Relaxed surfaces of Cu3Sn (Cmcm)

Miller indices refer to the conventional cell with roughly a = 5.5 Å, b = 47.8 Å, c = 4.3 Å. A slab's termination, or an adsorbate's site, needn't be the most stable one. Unless it was free, the lattice is the bulk crystal's, which may come from another functional.

A (021) slab (90 Cu and 30 Sn atoms), relaxed in r2SCAN:
120
Lattice="5.4817 0 0 2.7408 24.3302 0 0 0 27.0611" pbc="T T F"
Sn 5.484 17.077 7.146
Cu 2.742 17.252 7.54
Cu 4.113 19.322 7.672
Cu 6.853 19.323 7.671
Sn 5.482 21.574 7.722
Cu 1.321 8.226 7.936
Cu 4.161 8.227 7.937
Sn 2.741 10.454 7.881
Cu 2.742 21.511 8.101
Cu 5.482 10.36 8.215
Sn 5.481 1.695 8.41
Cu 4.054 23.702 8.423
Cu 6.911 23.7 8.423
Cu 4.167 12.592 8.68
Cu 6.797 12.592 8.681
Cu 2.741 1.752 8.78
Sn 2.742 14.832 8.804
Cu 5.483 14.804 9.04
Cu 1.328 3.895 9.113
Cu 4.154 3.894 9.112
Sn 5.48 6.323 9.198
Cu 2.74 6.892 9.54
Cu 4.191 17.116 9.555
Cu 6.773 17.114 9.556
Sn 2.742 19.404 9.914
Cu 5.483 19.401 9.854
Cu 1.413 9.095 10.159
Cu 4.069 9.096 10.159
Cu 4.1 21.788 10.237
Cu 6.865 21.787 10.236
Cu 2.741 11.446 10.604
Cu 2.742 23.986 10.582
Sn 5.483 24.17 10.63
Sn 5.483 11.373 10.659
Cu 1.321 2.167 10.936
Cu 4.158 2.168 10.937
Cu 4.05 13.68 11.043
Cu 6.914 13.681 11.043
Sn 2.742 4.657 11.218
Cu 5.482 4.395 11.264
Cu 2.741 16.065 11.445
Sn 5.481 15.889 11.565
Cu 1.321 6.978 11.661
Cu 4.158 6.98 11.662
Cu 4.149 18.228 11.885
Cu 6.816 18.228 11.885
Cu 5.481 9.082 12.264
Sn 5.483 20.611 12.278
Cu 2.742 20.818 12.254
Sn 2.74 9.359 12.432
Cu 4.029 22.961 12.574
Cu 6.936 22.96 12.574
Cu 2.74 1.24 12.944
Cu 1.441 11.832 12.869
Cu 4.042 11.832 12.869
Sn 5.48 1.034 12.978
Cu 1.369 3.384 13.238
Cu 4.113 3.384 13.239
Cu 5.482 13.873 13.39
Sn 2.742 14.135 13.397
Sn 5.481 5.69 13.664
Cu 2.74 5.953 13.671
Cu 4.109 16.442 13.823
Cu 6.853 16.441 13.823
Cu 5.483 18.586 14.117
Sn 2.742 18.792 14.083
Cu 1.3 7.993 14.192
Cu 4.181 7.993 14.192
Cu 4.028 21.196 14.487
Cu 6.934 21.194 14.487
Sn 5.483 10.467 14.629
Cu 2.741 10.743 14.797
Cu 2.74 23.338 14.807
Sn 5.481 23.545 14.783
Cu 1.406 1.598 15.176
Cu 4.073 1.597 15.176
Cu 4.064 12.845 15.399
Cu 6.902 12.847 15.4
Sn 2.741 3.936 15.496
Cu 5.481 3.76 15.616
Sn 5.481 15.168 15.843
Cu 2.741 15.431 15.797
Cu 1.308 6.145 16.018
Cu 4.172 6.146 16.018
Cu 4.065 17.657 16.125
Cu 6.901 17.658 16.125
Sn 2.74 8.452 16.402
Sn 5.48 19.985 16.431
Cu 5.481 8.38 16.457
Cu 2.74 20.17 16.479
Cu 4.098 22.369 16.825
Cu 6.863 22.368 16.824
Cu 1.327 10.73 16.902
Cu 4.154 10.73 16.902
Sn 5.48 0.422 17.147
Cu 2.74 0.425 17.208
Cu 1.449 2.711 17.505
Cu 4.032 2.71 17.506
Cu 5.482 12.933 17.521
Sn 2.743 13.502 17.863
Cu 4.069 15.932 17.949
Cu 6.894 15.931 17.948
Cu 2.74 5.022 18.021
Sn 5.481 4.994 18.257
Cu 5.482 18.074 18.282
Cu 1.425 7.233 18.38
Cu 4.055 7.234 18.381
Cu 4.052 20.456 18.638
Cu 6.909 20.453 18.638
Sn 2.742 18.131 18.651
Cu 2.74 9.466 18.846
Cu 2.739 22.645 18.96
Cu 1.42 11.6 19.125
Cu 4.062 11.599 19.124
Sn 5.482 9.372 19.181
Sn 5.481 22.582 19.339
Cu 1.37 0.502 19.39
Cu 4.109 0.503 19.389
Cu 5.481 2.574 19.521
Sn 2.739 2.748 19.915

A (001) slab (90 Cu and 30 Sn atoms), relaxed in r2SCAN:
120
Lattice="5.4817 0 0 2.7408 23.9518 0 0 0 24.9648" pbc="T T F"
Sn 2.742 1.624 6.897
Sn 2.742 6.407 6.901
Sn 2.742 11.208 6.888
Sn 2.741 16.011 6.881
Sn 2.742 20.831 6.875
Cu 5.484 1.564 7.196
Cu 1.411 4.022 7.196
Cu 4.074 4.023 7.195
Cu 5.483 6.192 7.231
Cu 1.424 8.824 7.207
Cu 4.06 8.824 7.207
Cu 5.483 10.984 7.216
Cu 4.058 13.624 7.192
Cu 6.905 13.623 7.193
Cu 5.482 15.782 7.205
Cu 4.058 18.43 7.186
Cu 6.904 18.429 7.186
Cu 5.482 20.583 7.201
Cu 4.028 23.268 7.197
Cu 6.938 23.269 7.197
Sn 5.481 12.744 9.249
Sn 5.481 17.535 9.234
Cu 4.043 19.945 9.247
Cu 6.921 19.944 9.246
Sn 5.483 22.322 9.23
Cu 1.339 0.801 9.278
Cu 4.146 0.801 9.279
Cu 2.743 3.208 9.282
Sn 5.484 3.229 9.29
Cu 1.454 5.564 9.28
Cu 4.031 5.564 9.28
Sn 5.482 7.949 9.268
Cu 2.742 8.033 9.287
Cu 1.44 10.353 9.269
Cu 4.044 10.352 9.27
Cu 2.741 12.83 9.274
Cu 4.042 15.148 9.258
Cu 6.921 15.147 9.258
Cu 2.741 17.633 9.263
Cu 2.742 22.478 9.263
Cu 5.482 1.435 11.409
Cu 1.43 4.052 11.419
Cu 4.055 4.052 11.419
Cu 5.483 6.169 11.393
Cu 1.408 8.848 11.403
Cu 4.076 8.848 11.403
Cu 5.483 10.978 11.376
Cu 4.072 13.639 11.386
Cu 6.89 13.638 11.386
Cu 5.481 15.771 11.363
Cu 4.085 18.434 11.373
Cu 6.876 18.433 11.373
Cu 5.481 20.607 11.359
Sn 2.739 20.796 11.449
Cu 4.036 23.213 11.385
Cu 6.928 23.213 11.385
Sn 2.741 1.628 11.473
Sn 2.742 6.453 11.489
Sn 2.742 11.235 11.477
Sn 2.74 16.03 11.463
Sn 5.483 3.156 13.515
Sn 5.483 7.922 13.502
Sn 5.48 12.717 13.488
Sn 5.48 17.498 13.476
Cu 4.168 19.9 13.546
Cu 6.793 19.9 13.546
Sn 5.481 22.324 13.492
Cu 1.294 0.738 13.579
Cu 4.187 0.739 13.58
Cu 2.742 3.345 13.606
Cu 1.346 5.519 13.592
Cu 4.138 5.518 13.592
Cu 2.741 8.181 13.602
Cu 1.333 10.314 13.579
Cu 4.15 10.313 13.579
Cu 2.74 12.974 13.589
Cu 4.147 15.104 13.562
Cu 6.815 15.104 13.562
Cu 2.739 17.783 13.572
Cu 2.74 22.517 13.556
Cu 5.481 1.474 15.701
Sn 2.739 1.63 15.735
Cu 1.302 4.008 15.718
Cu 4.18 4.007 15.718
Cu 5.482 6.318 15.702
Sn 2.741 6.417 15.731
Cu 1.302 8.804 15.707
Cu 4.18 8.804 15.707
Cu 5.482 11.122 15.691
Sn 2.741 11.208 15.716
Cu 4.178 13.6 15.695
Cu 6.782 13.599 15.695
Cu 5.481 15.919 15.678
Sn 2.74 16.003 15.697
Cu 4.191 18.388 15.685
Cu 6.768 18.387 15.685
Sn 2.739 20.722 15.674
Cu 5.48 20.744 15.683
Cu 4.076 23.151 15.686
Cu 6.883 23.15 15.687
Cu 2.739 12.968 17.749
Cu 2.739 17.759 17.734
Cu 1.285 0.682 17.768
Cu 4.195 0.684 17.768
Cu 2.74 3.369 17.763
Cu 1.318 5.522 17.779
Cu 4.164 5.522 17.778
Cu 2.741 8.17 17.76
Cu 1.318 10.328 17.772
Cu 4.165 10.328 17.772
Cu 4.162 15.128 17.758
Cu 6.799 15.128 17.758
Cu 4.149 19.929 17.77
Cu 6.811 19.93 17.769
Cu 2.739 22.388 17.769
Sn 5.481 3.121 18.09
Sn 5.481 7.941 18.084
Sn 5.48 12.744 18.076
Sn 5.48 17.545 18.064
Sn 5.48 22.327 18.068

A (171) slab (120 Cu and 40 Sn atoms), relaxed in r2SCAN with the first 61 atoms held:
160
Lattice="6.9509 0 0 -1.2286 26.6993 0 0 0 27.3364" pbc="T T F"
Cu 0.105 6.356 11.421
Cu 6.209 13.862 11.36
Cu -0.535 19.908 11.498
Sn 5.742 2.85 11.573
Cu 5.185 16.183 11.614
Cu 5.969 9.079 11.817
Sn 5.361 22.424 11.821
Cu 4.679 5.363 11.886
Cu 4.047 18.889 11.958
Sn 4.895 11.56 12.106
Cu 4.298 24.941 12.136
Cu 2.96 21.241 12.171
Cu 4.428 0.557 12.322
Cu 3.581 8.111 12.285
Cu 2.474 10.425 12.463
Cu 3.871 14.093 12.464
Sn 1.886 23.766 12.482
Cu 3.332 3.297 12.719
Sn 2.733 16.619 12.719
Sn 1.419 12.952 12.791
Cu 0.82 26.274 12.79
Sn 2.267 5.805 13.028
Cu 0.281 15.478 13.046
Cu 1.678 19.146 13.046
Cu 0.953 2.314 13.187
Cu 0.572 21.46 13.224
Cu 1.193 8.33 13.338
Cu -0.146 4.63 13.373
Sn -0.742 18.011 13.404
Cu 0.105 10.682 13.551
Cu -0.527 24.208 13.623
Sn 5.742 7.147 13.689
Cu 5.135 20.492 13.693
Sn 6.59 0.022 13.937
Cu 5.918 13.388 13.895
Cu 4.687 9.663 14.012
Cu 4.895 15.709 14.149
Cu 4.047 23.215 14.089
Cu 5.524 2.542 14.252
Cu 2.951 25.54 14.281
Cu 4.428 4.867 14.445
Cu 3.581 12.372 14.384
Cu 3.788 18.419 14.522
Sn 3.114 1.361 14.596
Cu 2.557 14.694 14.638
Cu 3.341 7.59 14.841
Sn 2.733 20.935 14.844
Cu 2.051 3.874 14.91
Cu 1.419 17.4 14.982
Sn 2.267 10.071 15.129
Cu 0.332 19.752 15.195
Cu 1.67 23.451 15.16
Cu 0.953 6.622 15.309
Cu 0.572 25.768 15.346
Cu -0.154 8.936 15.487
Cu 1.243 12.604 15.487
Sn -0.742 22.277 15.505
Cu 0.704 1.808 15.743
Sn 0.105 15.13 15.742
Sn 5.742 11.463 15.815
Cu 5.143 24.785 15.814
Cu 6.148 5.48 7.441
Sn 4.158 10.186 7.545
Cu 5.246 7.792 7.626
Sn 4.909 3.119 7.665
Cu 5.999 0.692 7.965
Cu 3.113 12.526 8.2
Sn 1.508 4.498 8.298
Cu 3.901 5.64 8.295
Cu 2.375 26.412 8.28
Cu 2.575 2.006 8.42
Cu 2.84 8.014 8.524
Cu 1.921 15.204 8.593
Sn 1.081 24.061 8.613
Sn 0.549 12.978 8.77
Cu 2.11 21.604 8.766
Cu 0.442 6.994 8.874
Cu 1.851 10.53 8.906
Cu 0.959 17.487 8.862
Cu -0.216 20.46 9.124
Sn 4.643 25.126 9.139
Cu 0.02 26.574 9.064
Cu 6.275 9.568 9.214
Cu 0.21 2.332 9.3
Cu 5.764 22.749 9.264
Cu 5.219 11.866 9.446
Sn 5.375 18.164 9.479
Sn 4.214 14.47 9.574
Cu -0.304 15.56 9.61
Cu 4.617 1.289 9.843
Cu 6.043 4.726 9.776
Cu 4.365 20.738 9.969
Cu 3.598 3.806 10.11
Sn 4.933 7.291 10.109
Cu 3.076 16.931 10.071
Sn 2.022 19.465 10.216
Cu 3.297 23.133 10.222
Cu 2.462 6.126 10.326
Cu 3.89 9.838 10.332
Cu 2.758 12.277 10.626
Cu 2.234 25.654 10.639
Sn 1.422 8.674 10.672
Cu 0.83 22.079 10.748
Cu 0.365 11.236 10.909
Sn 2.217 1.484 10.978
Cu 1.705 14.821 10.981
Cu -0.248 24.744 10.999
Cu 6.692 0.277 11.108
Cu 1.234 4.042 11.148
Cu 0.586 17.273 11.241
Sn 6.579 4.322 16.04
Cu 5.271 0.767 16.113
Cu 4.58 13.949 16.153
Cu -0.801 17.729 16.267
Cu 4.871 19.952 16.305
Cu 4.117 3.114 16.382
Cu 5.527 6.88 16.386
Sn 3.653 16.541 16.359
Sn 3.095 5.645 16.599
Cu 3.783 22.65 16.573
Cu 4.4 9.241 16.675
Cu 2.365 19.036 16.673
Cu 1.94 8.244 16.967
Cu 3.305 11.817 16.987
Cu 1.316 21.581 17.091
Sn 2.579 25.304 17.124
Cu 2.265 14.196 17.189
Cu 2.729 1.135 17.275
Cu 0.901 10.754 17.278
Cu 0.247 23.998 17.344
Cu 1.719 3.442 17.522
Cu 1.25 16.7 17.469
Cu -0.158 13.236 17.556
Cu 6.197 2.489 17.831
Cu 0.659 5.99 17.835
Sn -0.778 26.592 17.826
Cu 5.645 15.641 17.984
Cu 5.779 22.01 18.06
Cu 5.191 5.003 18.217
Cu 4.565 18.182 18.243
Sn -0.054 19.647 18.213
Cu 4.819 24.3 18.197
Cu 4.013 7.34 18.401
Sn 6.432 8.363 18.43
Cu 5.429 11.003 18.435
Cu 4.869 0.559 18.514
Cu 2.494 23.137 18.531
Sn 3.515 20.67 18.69
Cu 1.834 12.413 18.925
Cu 3.277 16.057 18.908
Sn 4.272 13.566 19.017
Cu 2.199 18.323 19.037
Cu 2.748 5.265 19.118
Sn 3.126 9.892 19.125
Sn 3.816 2.858 19.164
Cu 1.8 7.59 19.347
Cu -0.196 17.341 19.28
Cu 0.594 10.376 19.642
Sn 0.953 14.955 19.662
Cu -0.382 12.638 19.884
